Relaxed point defects in InLiMg3O5 (Cmcm)

Each is one defect in a periodic cell, named by the atoms that it adds and removes. Nearby atoms may have rearranged, and its site needn't be the most stable one. Unless it was free, the lattice is the bulk crystal's, which may come from another functional.

One interstitial H atom (HIn10Li10Mg30O50, charge +1), loosely relaxed in r2SCAN+rVV10:
101
Lattice="8.4999 0 4.2583 -4.2499 0 8.5165 -2.125 -10.7813 4.2583" pbc="T T T"
Mg 0.018 -1.068 1.048
O -0.015 -5.355 3.203
In 0.003 -3.208 3.204
O 2.125 -3.205 3.203
O -0.007 -1.016 3.195
Mg 2.136 -1.03 3.179
O 4.251 -1.031 3.186
H -2.113 -1.865 4.815
O -2.117 -9.747 5.311
Mg 0.01 -9.735 5.32
In -2.117 -7.572 5.326
O 0.006 -7.572 5.312
In 2.133 -7.553 5.321
O -2.12 -5.425 5.328
Mg 0.024 -5.411 5.329
O 2.133 -5.397 5.325
Mg 4.257 -5.383 5.325
O -0.025 -3.199 5.338
Li 2.148 -3.168 5.326
O 4.284 -3.199 5.332
Li 6.377 -3.152 5.253
Mg 0.104 -1.063 5.328
Mg 4.236 -1.064 5.3
O -2.117 -1.03 5.329
O 2.145 -1.012 5.319
O 6.38 -1.002 5.275
Li -2.115 -3.546 5.43
Mg 6.378 -0.96 7.265
O 0.005 -9.753 7.448
O 4.258 -9.751 7.432
Mg -2.107 -9.693 7.449
Mg 2.126 -9.694 7.443
O 2.135 -7.558 7.448
Li 4.253 -7.635 7.443
O 6.387 -7.576 7.449
O -2.121 -3.224 7.442
O 0 -1.037 7.438
Mg 2.132 -1.031 7.449
O -2.121 -7.567 7.455
Li 0.01 -7.627 7.453
Mg 6.381 -5.45 7.458
Mg -2.12 -5.422 7.483
O 0.004 -5.375 7.452
Mg 2.136 -5.385 7.453
O 4.277 -5.355 7.457
In 0.015 -3.226 7.463
O 2.139 -3.203 7.451
In 4.263 -3.209 7.459
Mg -2.115 -1.06 7.518
O 4.267 -1.016 7.452
O 6.383 -3.048 7.639
Mg 4.252 -9.704 9.536
O -2.134 -9.753 9.575
Mg -4.246 -9.672 9.558
Mg 0.014 -9.721 9.576
O 2.133 -9.735 9.573
O -4.247 -7.556 9.58
In -2.117 -7.553 9.588
O 0.003 -7.563 9.581
O 4.257 -7.562 9.572
In 2.127 -7.55 9.578
Mg -4.249 -5.384 9.589
O -2.126 -5.4 9.59
Mg 0.004 -5.389 9.586
O 2.131 -5.399 9.578
Mg 4.238 -5.411 9.584
O -4.271 -3.198 9.592
Li -2.116 -3.171 9.598
O 0.001 -3.21 9.582
Li 2.113 -3.172 9.583
O 4.281 -3.199 9.592
Mg 0.01 -1.073 9.582
Mg 4.158 -1.068 9.583
O -2.121 -1.021 9.583
O 2.115 -1.013 9.574
O -4.244 -9.792 11.67
O 0.002 -9.754 11.704
Mg -2.123 -9.703 11.707
Mg 2.119 -9.688 11.701
O 4.257 -9.746 11.7
Li -4.241 -7.631 11.71
O -2.131 -7.564 11.71
Li 0.002 -7.618 11.709
O 2.13 -7.557 11.71
Li 4.252 -7.613 11.702
Mg -2.122 -5.384 11.714
O 0.005 -5.367 11.715
Mg 2.126 -5.386 11.709
O 4.253 -5.375 11.714
In 0 -3.219 11.709
O 2.127 -3.209 11.701
In 4.248 -3.226 11.717
Mg 2.119 -1.03 11.701
O 4.265 -1.038 11.693
O 2.145 -9.752 13.828
O -2.126 -9.741 13.83
Mg -0.005 -9.723 13.83
O 0.008 -7.558 13.837
In 2.125 -7.549 13.834
O 2.131 -5.385 13.863
Mg 2.136 -9.706 15.953

One interstitial H atom (HIn10Li10Mg30O50, charge -1), loosely relaxed in r2SCAN+rVV10:
101
Lattice="8.4999 0 4.2583 -4.2499 0 8.5165 -2.125 -10.7813 4.2583" pbc="T T T"
Mg -0.001 -1.078 1.06
O -0.01 -5.373 3.21
In -0.012 -3.211 3.184
O 2.12 -3.211 3.208
O -0.009 -1.001 3.153
Mg 2.115 -1.041 3.187
O 4.244 -1.036 3.196
O 2.25 -5.562 5.183
O -0.23 -3.019 5.235
Mg -0.006 -9.751 5.324
O -2.127 -9.749 5.312
In -2.121 -7.559 5.323
O 0.004 -7.583 5.323
In 2.14 -7.629 5.297
O -2.129 -5.416 5.324
Mg 0.017 -5.418 5.349
Mg 4.26 -5.417 5.302
O 4.219 -3.215 5.308
Li -2.141 -3.099 5.326
Li 2.132 -3.066 5.287
Li 6.362 -3.144 5.321
Mg 4.245 -1.08 5.327
O -2.167 -0.976 5.323
Mg -0.035 -1.049 5.315
O 2.12 -1.011 5.317
O 6.37 -1.015 5.313
H 1.191 -4.245 6.301
O 0 -9.765 7.447
Mg -2.133 -9.706 7.44
O -2.176 -7.613 7.447
O 2.126 -7.583 7.44
Mg 2.103 -5.443 7.435
O 4.234 -5.375 7.442
In 0.086 -3.298 7.381
O 6.347 -3.216 7.385
O 4.277 -0.992 7.445
Mg 6.368 -1.033 7.448
O 4.249 -9.754 7.47
Mg 2.119 -9.714 7.456
Li -0.016 -7.597 7.462
Li 4.253 -7.641 7.453
O 6.377 -7.566 7.453
Mg -2.138 -5.394 7.473
Mg 6.371 -5.38 7.459
O -2.084 -3.223 7.483
In 4.24 -3.209 7.453
Mg -2.106 -1.066 7.453
O -0.004 -1.041 7.456
Mg 2.132 -1.005 7.484
O -0.135 -5.552 7.584
O 2.209 -2.968 7.71
O -2.133 -9.764 9.57
O 2.124 -9.754 9.575
Mg -4.26 -9.732 9.583
Mg -0.001 -9.743 9.579
Mg 4.248 -9.737 9.578
O -4.25 -7.576 9.588
In -2.118 -7.572 9.564
O 0.002 -7.624 9.62
In 2.121 -7.565 9.572
O 4.249 -7.566 9.571
Mg -4.257 -5.397 9.594
O -2.164 -5.422 9.621
Mg -0.013 -5.4 9.587
O 2.132 -5.418 9.569
Mg 4.248 -5.383 9.574
O -4.255 -3.219 9.58
O -0.012 -3.223 9.556
O 4.308 -3.216 9.604
Li -2.094 -3.15 9.555
Li 2.138 -3.093 9.605
Mg 0.005 -1.112 9.564
Mg 4.25 -1.074 9.583
O -2.127 -1.023 9.584
O 2.131 -0.972 9.643
O -4.252 -9.771 11.719
O 0.003 -9.762 11.719
O 4.246 -9.753 11.699
Mg -2.131 -9.729 11.697
Mg 2.133 -9.699 11.709
Li 0.001 -7.67 11.698
Li -4.243 -7.646 11.712
O -2.133 -7.633 11.68
O 2.137 -7.573 11.704
Li 4.251 -7.649 11.7
Mg -2.124 -5.421 11.698
O 0.032 -5.381 11.677
Mg 2.134 -5.39 11.697
O 4.248 -5.379 11.717
In 0 -3.229 11.693
O 2.134 -3.214 11.713
In 4.273 -3.221 11.714
Mg 2.125 -1.036 11.719
O 4.255 -1.031 11.725
O -2.127 -9.783 13.843
O 2.13 -9.747 13.848
O 0.025 -7.619 13.841
In 2.133 -7.565 13.837
O 2.123 -5.413 13.835
Mg 0.016 -9.737 13.86
Mg 2.132 -9.705 15.973

One interstitial H atom (HIn10Li10Mg30O50, atomic moments summing to 0.7 μB), loosely relaxed in r2SCAN+rVV10:
101
Lattice="8.4999 0 4.2583 -4.2499 0 8.5165 -2.125 -10.7813 4.2583" pbc="T T T"
Mg -0.005 -1.078 1.064
O -0.006 -5.372 3.202
In -0.012 -3.219 3.191
O 2.119 -3.207 3.214
O -0.007 -1.025 3.184
Mg 2.117 -1.03 3.179
O 4.244 -1.041 3.196
Li 2.201 -2.959 5.224
Mg -0.008 -9.751 5.323
O -2.129 -9.748 5.322
In -2.135 -7.57 5.325
O -0.006 -7.571 5.324
In 2.127 -7.615 5.317
O 2.18 -5.521 5.257
O -2.128 -5.421 5.325
Mg -0.036 -5.43 5.314
Mg 4.265 -5.405 5.316
O 4.22 -3.206 5.321
Li -2.143 -3.123 5.328
O -0.132 -3.13 5.285
Li 6.371 -3.146 5.329
Mg -0.029 -1.061 5.322
Mg 4.259 -1.068 5.328
O -2.147 -1.006 5.324
O 2.12 -1.02 5.321
O 6.37 -1.022 5.323
H 1.429 -4.303 6.059
O 4.236 -5.373 7.45
In 0.035 -3.25 7.419
O 6.356 -3.216 7.424
O -0.004 -9.76 7.45
O 4.246 -9.757 7.461
Mg -2.131 -9.706 7.451
Mg 2.119 -9.716 7.457
O -2.141 -7.579 7.454
Li -0.009 -7.609 7.456
O 2.121 -7.575 7.456
Li 4.251 -7.648 7.456
O 6.371 -7.57 7.455
Mg -2.135 -5.392 7.466
O -0.036 -5.428 7.49
Mg 2.132 -5.443 7.492
Mg 6.365 -5.389 7.451
O -2.115 -3.222 7.469
In 4.241 -3.218 7.459
Mg -2.12 -1.05 7.455
O -0.004 -1.039 7.453
Mg 2.123 -1.027 7.477
O 4.255 -1.023 7.453
Mg 6.369 -1.034 7.453
O 2.157 -3.108 7.6
O 2.121 -9.752 9.583
Mg -4.259 -9.741 9.584
O -2.132 -9.75 9.58
Mg -0.006 -9.749 9.582
Mg 4.247 -9.745 9.583
O -4.255 -7.571 9.589
In -2.129 -7.566 9.579
O -0.004 -7.585 9.594
In 2.12 -7.574 9.592
O 4.243 -7.572 9.579
Mg -4.257 -5.395 9.584
O -2.139 -5.416 9.593
Mg -0.011 -5.398 9.589
O 2.125 -5.424 9.582
Mg 4.254 -5.39 9.588
O -4.254 -3.216 9.584
O -0.013 -3.222 9.576
O 4.269 -3.216 9.597
Li -2.114 -3.147 9.565
Li 2.126 -3.121 9.597
Mg -0.002 -1.093 9.573
Mg 4.247 -1.077 9.588
O -2.13 -1.025 9.583
O 2.124 -1.008 9.609
O -4.252 -9.763 11.715
O -0.004 -9.761 11.717
O 4.246 -9.754 11.709
Mg -2.13 -9.72 11.707
Mg 2.124 -9.708 11.718
Li -0.005 -7.653 11.708
Li -4.25 -7.646 11.706
O -2.131 -7.59 11.702
O 2.124 -7.575 11.716
Li 4.249 -7.64 11.713
Mg -2.127 -5.405 11.69
O 0.004 -5.376 11.704
Mg 2.128 -5.394 11.707
O 4.247 -5.377 11.716
In 0 -3.228 11.702
O 2.124 -3.217 11.719
In 4.255 -3.223 11.716
Mg 2.124 -1.038 11.716
O 4.249 -1.038 11.719
O -2.13 -9.766 13.843
O 2.122 -9.746 13.846
O 0.005 -7.586 13.846
In 2.123 -7.564 13.843
O 2.121 -5.412 13.84
Mg 0.003 -9.749 13.851
Mg 2.125 -9.711 15.971
